Relaxed structures: Pnma SrSnO3(001) on Fd-3m Si(100)

2 cells of SrSnO3(001) on 6 of Si(100), with [010] along [011]; the film is strained by +0.7% and −5.0% in the plane and +1.8% along its normal. The learned potential PET-MAD placed the film on the substrate, for up to three pairs of terminations. DFT then relaxed up to 6 Å on each side of the interface, with the rest of the substrate held and the rest of the film rigid, and the same atoms of each slab alone.

The interface (12 H, 84 O, 102 Si, 28 Sn and 28 Sr atoms), relaxed in r2SCAN+rVV10:
254
Lattice="7.6806 0 0 0 11.5209 0 0 0 57.6" pbc="T T F"
H 1.923 1.66 6.762
H 5.763 1.66 6.762
H 1.923 5.5 6.762
H 5.763 5.5 6.762
H 1.923 9.34 6.762
H 5.763 9.34 6.762
H 1.915 3.691 7.912
H 5.755 3.691 7.912
H 1.915 7.531 7.912
H 5.755 7.531 7.912
H 1.915 11.371 7.912
H 5.755 11.371 7.912
Si 1.92 2.223 8.136
Si 5.76 2.223 8.136
Si 1.92 6.063 8.136
Si 5.76 6.063 8.136
Si 1.92 9.904 8.136
Si 5.76 9.904 8.136
Si 3.839 1.896 9.427
Si 7.679 1.896 9.427
Si 3.839 5.736 9.427
Si 7.679 5.736 9.427
Si 3.839 9.576 9.427
Si 7.679 9.576 9.427
Si 0 3.818 10.783
Si 3.841 3.818 10.783
Si 0 7.658 10.783
Si 3.841 7.658 10.783
Si 0 11.498 10.783
Si 3.841 11.498 10.783
Si 1.92 0.002 12.139
Si 5.76 0.002 12.139
Si 1.92 3.842 12.139
Si 5.76 3.842 12.139
Si 1.92 7.683 12.139
Si 5.76 7.683 12.139
Si 1.92 1.92 13.494
Si 5.76 1.92 13.494
Si 1.92 5.76 13.494
Si 5.76 5.76 13.494
Si 1.92 9.601 13.494
Si 5.76 9.601 13.494
Si 0 1.92 14.852
Si 3.84 1.92 14.852
Si 0 5.76 14.852
Si 3.84 5.76 14.852
Si 0 9.601 14.852
Si 3.84 9.601 14.852
Si 0 0 16.209
Si 3.84 0 16.209
Si 0 3.84 16.209
Si 3.84 3.84 16.209
Si 0 7.681 16.209
Si 3.84 7.681 16.209
Si 1.92 0 17.567
Si 5.76 0 17.567
Si 1.92 3.84 17.567
Si 5.76 3.84 17.567
Si 1.92 7.681 17.567
Si 5.76 7.681 17.567
Si 1.92 1.92 18.925
Si 5.76 1.92 18.925
Si 1.92 5.76 18.925
Si 5.76 5.76 18.925
Si 1.92 9.601 18.925
Si 5.76 9.601 18.925
Si 0 1.92 20.283
Si 3.84 1.92 20.283
Si 0 5.76 20.283
Si 3.84 5.76 20.283
Si 0 9.601 20.283
Si 3.84 9.601 20.283
Si 0 0 21.64
Si 3.84 0 21.64
Si 0 3.84 21.64
Si 3.84 3.84 21.64
Si 0 7.681 21.64
Si 3.84 7.681 21.64
Si 1.92 0 22.998
Si 5.76 0 22.998
Si 1.92 3.84 22.998
Si 5.76 3.84 22.998
Si 1.92 7.681 22.998
Si 5.76 7.681 22.998
Si 1.92 1.92 24.356
Si 5.76 1.92 24.356
Si 1.92 5.76 24.356
Si 5.76 5.76 24.356
Si 1.92 9.601 24.356
Si 5.76 9.601 24.356
Si 0 1.942 25.666
Si 0 5.716 25.719
Si 3.84 5.804 25.724
Si 3.84 9.53 25.719
Si 0 9.641 25.72
Si 3.84 1.931 25.759
Si 0 7.674 27.01
Si 3.84 11.444 27.03
Si 0 0.087 27.052
Si 0 3.78 27.102
Si 3.84 3.922 27.096
Si 3.84 7.656 27.201
Si 1.935 0.013 28.392
Si 5.745 0.013 28.392
Si 1.923 3.834 28.484
Si 5.757 3.834 28.485
Si 1.832 7.683 28.494
Si 5.848 7.683 28.494
Si 1.21 9.656 29.603
Si 6.47 9.656 29.603
Si 2.59 1.897 29.651
Si 5.089 1.897 29.651
Si 1.22 5.738 29.744
Si 6.46 5.738 29.744
O 1.919 1.831 31.188
O 5.761 1.831 31.188
O 1.682 9.689 31.213
O 5.997 9.689 31.213
O 3.84 11.317 31.845
O 3.84 5.295 31.898
Sn 1.922 5.719 32.341
Sn 5.757 5.719 32.341
Sr 3.84 8.805 32.321
Sn 1.949 11.504 32.386
Sn 5.731 11.504 32.386
Sr -0.001 2.755 32.469
Sr 3.84 2.852 32.583
Sr 7.68 8.509 32.572
O 0 0.181 32.752
O 0 5.944 32.975
O 2.294 7.288 33.603
O 5.386 7.289 33.602
O 2.276 1.39 33.882
O 5.403 1.391 33.882
O 2.074 4.286 33.852
O 5.606 4.286 33.853
O 2.156 10.095 33.96
O 5.523 10.096 33.961
O -0.001 2.767 34.882
O -0.001 8.594 34.916
Sr 3.84 5.728 35.267
Sn 1.933 8.537 35.319
Sn 5.747 8.537 35.32
Sr 0 11.332 35.312
Sr 3.84 11.47 35.316
Sn 1.918 2.767 35.354
Sn 5.762 2.767 35.355
Sr 0 5.493 35.365
O 3.84 2.98 35.743
O 3.84 8.457 35.789
O 1.644 6.925 36.584
O 6.035 6.923 36.581
O 1.651 1.212 36.662
O 6.029 1.21 36.659
O 1.617 4.081 36.921
O 6.062 4.078 36.923
O 1.617 9.841 36.921
O 6.062 9.838 36.923
O 3.84 5.568 37.758
O 3.84 11.328 37.758
Sr 0.001 2.638 38.205
Sn 1.919 5.667 38.229
Sn 5.759 5.667 38.228
Sr 0.001 8.398 38.205
Sn 1.919 11.427 38.229
Sn 5.759 11.428 38.228
Sr 3.839 2.935 38.25
Sr 3.839 8.696 38.25
O 7.679 0.004 38.695
O 7.679 5.764 38.695
O 2.22 1.492 39.535
O 5.455 1.496 39.532
O 2.22 7.253 39.535
O 5.455 7.257 39.532
O 2.218 4.372 39.83
O 5.461 4.376 39.833
O 2.218 10.133 39.83
O 5.461 10.137 39.833
O 7.679 2.874 40.667
O 7.679 8.634 40.667
Sr 3.839 0.054 41.114
Sn 1.919 2.787 41.137
Sn 5.76 2.787 41.138
Sr 3.839 5.814 41.114
Sn 1.919 8.547 41.137
Sn 5.76 8.548 41.138
Sr 0.002 5.52 41.16
Sr 0.002 11.28 41.16
O 3.84 2.695 41.605
O 3.84 8.455 41.605
O 1.622 1.198 42.443
O 6.06 1.195 42.44
O 1.622 6.959 42.443
O 6.06 6.956 42.44
O 1.617 4.081 42.739
O 6.062 4.078 42.742
O 1.617 9.841 42.739
O 6.062 9.838 42.742
O 3.84 5.568 43.577
O 3.84 11.328 43.577
Sr 0.001 2.638 44.023
Sn 1.919 5.667 44.047
Sn 5.759 5.667 44.046
Sr 0.001 8.398 44.023
Sn 1.919 11.427 44.047
Sn 5.759 11.428 44.046
Sr 3.839 2.935 44.069
Sr 3.839 8.696 44.069
O 7.679 0.004 44.514
O 7.679 5.764 44.514
O 2.22 1.492 45.353
O 5.455 1.496 45.35
O 2.22 7.253 45.353
O 5.455 7.257 45.35
O 2.218 4.372 45.648
O 2.218 10.133 45.648
O 5.461 4.376 45.651
O 5.461 10.137 45.651
O -0.001 2.924 46.484
O -0.001 8.684 46.484
Sr 0 5.458 46.908
Sr 0 11.218 46.908
Sr 3.839 0.011 46.982
Sn 1.922 2.782 46.964
Sn 5.758 2.782 46.964
Sr 3.839 5.771 46.982
Sn 1.922 8.543 46.964
Sn 5.758 8.543 46.964
O 3.839 2.617 47.482
O 3.839 8.378 47.482
O 1.602 1.107 48.105
O 6.068 1.099 48.099
O 1.602 6.867 48.105
O 6.068 6.859 48.099
O 1.679 4.089 48.599
O 6.005 4.084 48.603
O 1.679 9.85 48.599
O 6.005 9.844 48.603
Sn 1.845 0.044 49.803
Sn 5.843 0.042 49.802
O 3.843 5.328 49.778
Sn 1.845 5.805 49.803
Sn 5.843 5.803 49.802
O 3.843 11.088 49.778
Sr 3.846 2.836 49.974
Sr 3.846 8.597 49.974
Sr 0.005 2.798 50.093
Sr 0.005 8.559 50.093
O 0.004 5.236 50.489
O 0.004 10.996 50.489
O 1.984 1.664 50.88
O 5.709 1.664 50.879
O 1.984 7.424 50.88
O 5.709 7.424 50.879

The strained slab of Pnma SrSnO3(001) alone (84 O, 28 Sn and 28 Sr atoms), relaxed in r2SCAN+rVV10:
140
Lattice="7.6806 0 0 0 11.5209 0 0 0 33.6" pbc="T T F"
O 1.855 3.902 7.059
O 5.822 3.903 7.06
O 1.855 9.663 7.059
O 5.822 9.663 7.061
O 3.839 0.294 7.464
O 3.839 6.055 7.463
Sr 3.839 2.754 7.81
Sr 3.838 8.514 7.809
Sr 7.679 2.713 7.948
Sr 7.679 8.473 7.948
Sn 1.996 5.511 8.14
Sn 5.682 5.512 8.141
Sn 1.996 11.272 8.141
Sn 5.682 11.272 8.142
O 7.679 0.214 8.183
O 7.679 5.975 8.181
O 2.163 1.469 9.335
O 5.514 1.47 9.334
O 2.163 7.229 9.335
O 5.514 7.231 9.334
O 2.236 4.454 9.837
O 5.444 4.455 9.839
O 2.236 10.214 9.837
O 5.444 10.216 9.84
O 7.679 2.951 10.447
O 7.679 8.711 10.447
Sr 3.838 0.102 11.025
Sn 1.915 2.778 10.968
Sn 5.763 2.778 10.969
Sr 7.68 5.552 10.955
Sr 3.839 5.862 11.025
Sn 1.916 8.538 10.969
Sn 5.763 8.538 10.969
Sr 7.68 11.311 10.956
O 3.839 2.624 11.455
O 3.839 8.383 11.455
O 1.595 1.201 12.286
O 6.083 1.199 12.284
O 1.595 6.961 12.286
O 6.083 6.959 12.284
O 1.616 4.067 12.585
O 6.061 4.064 12.588
O 1.616 9.827 12.585
O 6.061 9.824 12.588
O 3.839 5.553 13.422
O 3.839 11.314 13.422
Sr 0 2.624 13.869
Sr 3.838 2.921 13.915
Sn 1.918 5.652 13.893
Sn 5.758 5.653 13.892
Sr 0 8.384 13.869
Sr 3.838 8.682 13.915
Sn 1.918 11.413 13.893
Sn 5.758 11.414 13.892
O 7.678 5.75 14.359
O 7.678 11.511 14.359
O 2.22 1.478 15.199
O 5.454 1.482 15.196
O 2.22 7.238 15.199
O 5.454 7.243 15.196
O 2.217 4.358 15.494
O 5.46 4.362 15.497
O 2.217 10.118 15.494
O 5.46 10.123 15.497
O 7.678 2.86 16.331
O 7.678 8.62 16.331
Sr 3.838 0.04 16.778
Sn 1.918 2.773 16.801
Sn 5.759 2.773 16.802
Sr 0.001 5.505 16.824
Sr 3.838 5.8 16.778
Sn 1.918 8.533 16.801
Sn 5.759 8.534 16.802
Sr 0.001 11.266 16.824
O 3.839 2.681 17.269
O 3.839 8.441 17.269
O 1.621 1.184 18.107
O 6.059 1.181 18.104
O 1.621 6.944 18.107
O 6.059 6.941 18.104
O 1.616 4.067 18.403
O 6.061 4.064 18.406
O 1.616 9.827 18.403
O 6.061 9.824 18.406
O 3.839 5.553 19.241
O 3.839 11.314 19.241
Sr 0 2.624 19.688
Sr 3.838 2.921 19.733
Sn 1.918 5.652 19.711
Sn 5.758 5.653 19.71
Sr 0 8.384 19.688
Sr 3.838 8.682 19.733
Sn 1.918 11.413 19.711
Sn 5.758 11.414 19.71
O 7.678 5.75 20.178
O 7.678 11.511 20.178
O 2.22 1.478 21.017
O 5.454 1.482 21.014
O 2.22 7.238 21.017
O 5.454 7.243 21.014
O 2.217 4.358 21.312
O 5.46 4.362 21.316
O 2.217 10.118 21.312
O 5.46 10.123 21.316
O 7.679 2.91 22.148
O 7.679 8.67 22.148
Sn 1.921 2.768 22.628
Sn 5.757 2.768 22.628
Sr 7.68 5.444 22.572
Sr 3.838 5.757 22.646
Sn 1.921 8.529 22.628
Sn 5.757 8.528 22.628
Sr 7.68 11.204 22.572
Sr 3.838 11.518 22.646
O 3.839 2.603 23.146
O 3.839 8.364 23.146
O 1.601 1.093 23.769
O 6.067 1.085 23.763
O 6.067 6.845 23.763
O 1.601 6.853 23.769
O 1.678 4.075 24.263
O 6.005 4.07 24.267
O 1.678 9.836 24.263
O 6.005 9.83 24.267
O 3.842 5.314 25.442
O 3.842 11.074 25.442
Sn 1.844 0.03 25.467
Sn 5.842 0.028 25.466
Sn 1.844 5.79 25.467
Sn 5.842 5.789 25.466
Sr 3.845 2.822 25.638
Sr 3.845 8.583 25.638
Sr 0.004 2.784 25.757
Sr 0.004 8.545 25.757
O 0.003 5.222 26.153
O 0.003 10.982 26.153
O 1.983 1.65 26.545
O 5.708 1.65 26.543
O 1.983 7.41 26.545
O 5.708 7.41 26.543

The interface (12 H, 84 O, 102 Si, 28 Sn and 28 Sr atoms), relaxed in r2SCAN+rVV10:
254
Lattice="7.6806 0 0 0 11.5209 0 0 0 57.6" pbc="T T F"
H 1.923 1.66 6.667
H 5.763 1.66 6.667
H 1.923 5.5 6.667
H 5.763 5.5 6.667
H 1.923 9.34 6.667
H 5.763 9.34 6.667
H 1.915 3.691 7.817
H 5.755 3.691 7.817
H 1.915 7.531 7.817
H 5.755 7.531 7.817
H 1.915 11.371 7.817
H 5.755 11.371 7.817
Si 1.92 2.223 8.041
Si 5.76 2.223 8.041
Si 1.92 6.063 8.041
Si 5.76 6.063 8.041
Si 1.92 9.904 8.041
Si 5.76 9.904 8.041
Si 3.839 1.896 9.332
Si 7.679 1.896 9.332
Si 3.839 5.736 9.332
Si 7.679 5.736 9.332
Si 3.839 9.576 9.332
Si 7.679 9.576 9.332
Si 0 3.818 10.689
Si 3.841 3.818 10.689
Si 0 7.658 10.689
Si 3.841 7.658 10.689
Si 0 11.498 10.689
Si 3.841 11.498 10.689
Si 1.92 0.002 12.045
Si 5.76 0.002 12.045
Si 1.92 3.842 12.045
Si 5.76 3.842 12.045
Si 1.92 7.683 12.045
Si 5.76 7.683 12.045
Si 1.92 1.92 13.399
Si 5.76 1.92 13.399
Si 1.92 5.76 13.399
Si 5.76 5.76 13.399
Si 1.92 9.601 13.399
Si 5.76 9.601 13.399
Si 0 1.92 14.757
Si 3.84 1.92 14.757
Si 0 5.76 14.757
Si 3.84 5.76 14.757
Si 0 9.601 14.757
Si 3.84 9.601 14.757
Si 0 0 16.115
Si 3.84 0 16.115
Si 0 3.84 16.115
Si 3.84 3.84 16.115
Si 0 7.681 16.115
Si 3.84 7.681 16.115
Si 1.92 0 17.473
Si 5.76 0 17.473
Si 1.92 3.84 17.473
Si 5.76 3.84 17.473
Si 1.92 7.681 17.473
Si 5.76 7.681 17.473
Si 1.92 1.92 18.83
Si 5.76 1.92 18.83
Si 1.92 5.76 18.83
Si 5.76 5.76 18.83
Si 1.92 9.601 18.83
Si 5.76 9.601 18.83
Si 0 1.92 20.188
Si 3.84 1.92 20.188
Si 0 5.76 20.188
Si 3.84 5.76 20.188
Si 0 9.601 20.188
Si 3.84 9.601 20.188
Si 0 0 21.546
Si 3.84 0 21.546
Si 0 3.84 21.546
Si 3.84 3.84 21.546
Si 0 7.681 21.546
Si 3.84 7.681 21.546
Si 1.92 0 22.904
Si 5.76 0 22.904
Si 1.92 3.84 22.904
Si 5.76 3.84 22.904
Si 1.92 7.681 22.904
Si 5.76 7.681 22.904
Si 1.92 1.92 24.261
Si 5.76 1.92 24.261
Si 1.92 5.76 24.261
Si 5.76 5.76 24.261
Si 1.92 9.601 24.261
Si 5.76 9.601 24.261
Si 3.846 1.852 25.636
Si 7.678 5.686 25.588
Si 3.841 5.817 25.577
Si 3.827 9.669 25.612
Si 0.007 1.924 25.657
Si 0.012 9.617 25.689
Si 3.86 3.86 26.82
Si 7.643 7.568 26.919
Si 3.772 7.75 26.918
Si 0.039 0.055 27.1
Si 0.002 3.838 27.055
Si 3.866 11.482 27.134
Si 5.7 7.699 28.228
Si 2.041 3.85 28.266
Si 5.666 3.885 28.302
Si 1.863 7.565 28.299
Si 5.828 0.006 28.533
Si 1.941 11.498 28.572
Si 5.005 5.843 29.475
Si 2.579 5.688 29.642
Si 1.211 9.398 29.584
Si 6.421 9.453 29.622
Si 2.629 2.051 29.658
Si 5.158 2.068 29.698
O 5.516 6.104 31.049
O 1.785 8.887 31.094
O 2.096 2.486 31.179
O 5.702 2.654 31.189
O 0.221 11.126 31.746
O 0.049 4.68 31.893
Sn 5.831 10.623 32.063
Sn 2.026 4.612 32.178
Sr 7.639 7.404 32.273
Sr 3.906 7.685 32.326
Sn 5.821 4.543 32.365
Sr 0.066 1.905 32.482
Sn 1.831 10.386 32.529
Sr 3.911 1.658 32.625
O 3.913 4.254 32.747
O 3.764 10.25 32.682
O 1.868 6.283 33.543
O 6.14 9.002 33.648
O 5.962 6.133 33.745
O 1.832 0.459 33.825
O 5.978 0.43 33.868
O 1.657 3.374 33.907
O 6.184 3.324 33.972
O 1.423 9.069 33.964
O 3.876 7.848 34.758
O 3.898 1.997 34.952
Sr 3.908 4.585 35.236
Sr 0.083 4.819 35.221
Sn 5.798 7.585 35.233
Sr 3.911 10.418 35.247
Sn 5.828 1.829 35.347
Sn 1.972 1.853 35.331
Sn 1.971 7.582 35.266
Sr 7.616 10.578 35.27
O 0.04 7.394 35.714
O 0.068 1.699 35.776
O 2.298 6.01 36.542
O 2.306 0.275 36.621
O 5.498 0.268 36.64
O 5.46 6.051 36.592
O 2.279 3.148 36.874
O 5.514 3.151 36.871
O 2.279 8.909 36.874
O 5.514 8.912 36.871
O 0.056 4.638 37.708
O 0.056 10.399 37.708
Sr 3.899 1.708 38.155
Sr 0.055 2.006 38.2
Sn 1.976 4.738 38.178
Sn 5.817 4.737 38.179
Sr 3.899 7.469 38.155
Sr 0.055 7.766 38.2
Sn 1.976 10.498 38.178
Sn 5.817 10.498 38.179
O 3.896 4.835 38.645
O 3.896 10.595 38.645
O 1.672 0.567 39.482
O 6.118 0.562 39.485
O 1.672 6.327 39.482
O 6.118 6.323 39.485
O 1.678 3.447 39.783
O 6.115 3.443 39.78
O 1.678 9.207 39.783
O 6.115 9.203 39.78
O 3.896 1.944 40.618
O 3.896 7.705 40.618
Sn 1.977 1.858 41.088
Sn 5.816 1.857 41.087
Sr 3.9 4.59 41.11
Sr 0.056 4.885 41.064
Sn 1.977 7.618 41.088
Sn 5.816 7.618 41.087
Sr 3.9 10.351 41.11
Sr 0.056 10.645 41.064
O 0.057 1.765 41.555
O 0.057 7.526 41.555
O 2.277 0.266 42.39
O 5.52 0.269 42.393
O 2.277 6.026 42.39
O 5.52 6.029 42.393
O 2.279 3.148 42.692
O 5.514 3.151 42.689
O 2.279 8.909 42.692
O 5.514 8.912 42.689
O 0.056 4.638 43.527
O 0.056 10.399 43.527
Sr 3.899 1.708 43.974
Sr 0.055 2.006 44.019
Sn 1.976 4.738 43.996
Sn 5.817 4.737 43.997
Sr 3.899 7.469 43.974
Sr 0.055 7.766 44.019
Sn 1.976 10.498 43.996
Sn 5.817 10.498 43.997
O 3.896 4.835 44.464
O 3.896 10.595 44.464
O 1.672 0.567 45.3
O 6.118 0.562 45.303
O 1.672 6.327 45.3
O 6.118 6.323 45.303
O 1.678 3.447 45.602
O 6.115 3.443 45.598
O 1.678 9.207 45.602
O 6.115 9.203 45.598
O 3.891 1.869 46.406
O 3.891 7.629 46.406
Sn 5.809 1.841 46.909
Sn 1.987 1.883 46.918
Sr 3.933 4.654 46.869
Sr 0.054 4.865 46.911
Sn 1.987 7.643 46.918
Sn 5.809 7.601 46.909
Sr 3.933 10.415 46.869
Sr 0.054 10.626 46.911
O 0.061 1.847 47.396
O 0.061 7.607 47.396
O 2.23 0.195 48.028
O 2.23 5.955 48.028
O 5.361 3.246 48.266
O 5.361 9.007 48.266
O 5.604 0.352 48.435
O 5.604 6.113 48.435
O 2.296 3.143 48.695
O 2.296 8.904 48.695
O 0.066 4.595 49.498
O 0.066 10.355 49.498
Sn 2.049 4.931 49.746
Sn 2.049 10.691 49.746
Sn 5.768 4.446 49.793
Sn 5.768 10.206 49.793
Sr 0.058 1.88 49.864
Sr 0.058 7.641 49.864
Sr 3.939 1.755 50.109
Sr 3.939 7.516 50.109
O 3.956 4.946 50.413
O 3.956 10.707 50.413
O 1.805 0.734 50.897
O 1.805 6.494 50.897
O 5.908 2.888 50.995
O 5.908 8.649 50.995

The strained slab of Pnma SrSnO3(001) alone (84 O, 28 Sn and 28 Sr atoms), relaxed in r2SCAN+rVV10:
140
Lattice="7.6806 0 0 0 11.5209 0 0 0 33.6" pbc="T T F"
O 5.816 0.623 6.92
O 5.816 6.383 6.92
O 2.227 2.771 6.972
O 2.227 8.531 6.972
O 0.089 4.336 7.484
O 0.089 10.096 7.484
Sr 0.108 1.748 7.774
Sr 0.108 7.508 7.774
Sr 3.978 1.638 8.016
Sr 3.979 7.399 8.016
Sn 1.998 4.335 8.114
Sn 5.954 4.815 8.09
Sn 1.998 10.095 8.114
Sn 5.955 10.576 8.09
O 3.98 4.64 8.361
O 3.98 10.4 8.36
O 1.753 0.354 9.188
O 1.753 6.114 9.188
O 6.116 3.124 9.428
O 6.116 8.884 9.427
O 6.311 0.199 9.668
O 6.311 5.96 9.668
O 1.818 3.297 9.825
O 1.818 9.058 9.825
O 3.978 1.66 10.493
O 3.978 7.421 10.493
Sn 2.052 1.626 10.953
Sn 5.907 1.661 10.973
Sr 3.999 4.418 10.955
Sr 0.131 4.587 11.005
Sn 2.052 7.386 10.953
Sn 5.907 7.421 10.973
Sr 3.999 10.178 10.955
Sr 0.131 10.347 11.005
O 0.146 1.658 11.457
O 0.146 7.419 11.457
O 2.33 0.041 12.233
O 2.33 5.801 12.233
O 5.586 0.105 12.342
O 5.586 5.866 12.342
O 2.365 2.946 12.574
O 5.6 2.949 12.571
O 2.365 8.706 12.574
O 5.6 8.709 12.571
O 0.142 4.436 13.408
O 0.142 10.196 13.408
Sr 3.984 1.506 13.855
Sr 0.141 1.803 13.901
Sn 2.062 4.535 13.878
Sn 5.902 4.535 13.879
Sr 3.984 7.266 13.855
Sr 0.141 7.564 13.901
Sn 2.062 10.296 13.878
Sn 5.902 10.295 13.879
O 3.982 4.632 14.345
O 3.982 10.393 14.345
O 1.757 0.364 15.182
O 6.204 0.36 15.185
O 1.757 6.125 15.182
O 6.204 6.121 15.185
O 1.763 3.244 15.483
O 6.201 3.24 15.48
O 1.763 9.005 15.483
O 6.201 9.001 15.48
O 3.982 1.742 16.318
O 3.982 7.502 16.318
Sn 2.062 1.655 16.788
Sn 5.902 1.655 16.787
Sr 3.985 4.388 16.81
Sr 0.141 4.682 16.764
Sn 2.062 7.416 16.788
Sn 5.902 7.415 16.787
Sr 3.985 10.148 16.81
Sr 0.141 10.443 16.764
O 0.142 1.563 17.255
O 0.142 7.323 17.255
O 2.362 0.063 18.09
O 5.605 0.066 18.093
O 2.362 5.824 18.09
O 5.605 5.827 18.093
O 2.365 2.946 18.392
O 5.6 2.949 18.389
O 2.365 8.706 18.392
O 5.6 8.709 18.389
O 0.142 4.436 19.227
O 0.142 10.196 19.227
Sr 3.984 1.506 19.674
Sr 0.141 1.803 19.719
Sn 2.062 4.535 19.696
Sn 5.902 4.535 19.698
Sr 3.984 7.266 19.674
Sr 0.141 7.564 19.719
Sn 2.062 10.296 19.696
Sn 5.902 10.295 19.698
O 3.982 4.632 20.164
O 3.982 10.393 20.164
O 1.757 0.364 21
O 6.204 0.36 21.003
O 1.757 6.125 21
O 6.204 6.121 21.003
O 1.763 3.244 21.302
O 6.201 3.24 21.298
O 1.763 9.005 21.302
O 6.201 9.001 21.298
O 3.976 1.666 22.106
O 3.976 7.427 22.106
Sn 5.895 1.638 22.609
Sn 2.072 1.68 22.618
Sr 4.018 4.452 22.569
Sr 0.14 4.663 22.611
Sn 2.072 7.441 22.618
Sn 5.895 7.398 22.609
Sr 4.018 10.212 22.569
Sr 0.14 10.423 22.611
O 0.147 1.644 23.096
O 0.147 7.404 23.096
O 2.315 5.753 23.728
O 2.315 11.513 23.728
O 5.447 3.044 23.966
O 5.447 8.804 23.966
O 5.689 0.15 24.135
O 5.689 5.91 24.135
O 2.382 2.941 24.395
O 2.382 8.701 24.395
O 0.152 4.392 25.198
O 0.152 10.152 25.198
Sn 2.135 4.728 25.446
Sn 2.135 10.489 25.446
Sn 5.854 4.243 25.493
Sn 5.854 10.004 25.493
Sr 0.144 1.678 25.564
Sr 0.144 7.438 25.564
Sr 4.025 1.553 25.809
Sr 4.025 7.313 25.809
O 4.042 4.744 26.113
O 4.042 10.504 26.113
O 1.891 0.531 26.597
O 1.891 6.291 26.597
O 5.994 2.686 26.695
O 5.994 8.446 26.695
